Relaxed crystal structures

Zr2V2C3 (C2/m), relaxed in revTPSS:
{"group": "C2/m", "cell": {"a": 10.862, "b": 3.163, "c": 5.29, "beta": 108.59}, "sites": [["Zr", "4i", 0.3881, 0, 0.1625], ["V", "4i", 0.1511, 0, 0.3402], ["C", "2a", 0, 0, 0], ["C", "4i", 0.2479, 0, 0.7369]]}

Zr12V12C17 (C2/m), no spin, relaxed in r2SCAN:
{"group": "C2/m", "cell": {"a": 10.827, "b": 9.514, "c": 10.623, "beta": 108.39}, "sites": [["Zr", "4i", 0.3859, 0, 0.0793], ["Zr", "4i", 0.3878, 0, 0.5799], ["Zr", "8j", 0.3855, 0.331, 0.0839], ["Zr", "8j", 0.3877, 0.333, 0.5797], ["V", "4i", 0.1535, 0, 0.1769], ["V", "4i", 0.1505, 0, 0.6708], ["V", "8j", 0.1487, 0.3319, 0.1699], ["V", "8j", 0.1499, 0.333, 0.6707], ["C", "4i", 0.2479, 0, 0.3668], ["C", "4i", 0.2494, 0, 0.8672], ["C", "8j", 0.2484, 0.3334, 0.368], ["C", "8j", 0.2501, 0.3329, 0.869], ["C", "2c", 0, 0, 0.5], ["C", "4g", 0, 0.331, 0], ["C", "4h", 0, 0.333, 0.5]]}

Zr12V12BC17 (C2/m), no spin, relaxed in r2SCAN:
{"group": "C2/m", "cell": {"a": 10.912, "b": 9.541, "c": 10.637, "beta": 108.62}, "sites": [["Zr", "4i", 0.388, 0, 0.08], ["Zr", "4i", 0.3884, 0, 0.581], ["Zr", "8j", 0.3866, 0.3317, 0.0816], ["Zr", "8j", 0.3875, 0.3335, 0.5799], ["V", "4i", 0.1549, 0, 0.1733], ["V", "4i", 0.1518, 0, 0.6698], ["V", "8j", 0.1509, 0.333, 0.1699], ["V", "8j", 0.1511, 0.3328, 0.6691], ["C", "4i", 0.2493, 0, 0.3696], ["C", "4i", 0.2487, 0, 0.8673], ["C", "8j", 0.2476, 0.3333, 0.3678], ["C", "8j", 0.2475, 0.3332, 0.8672], ["C", "2c", 0, 0, 0.5], ["C", "4g", 0, 0.3335, 0], ["C", "4h", 0, 0.3332, 0.5], ["B", "2a", 0, 0, 0]]}
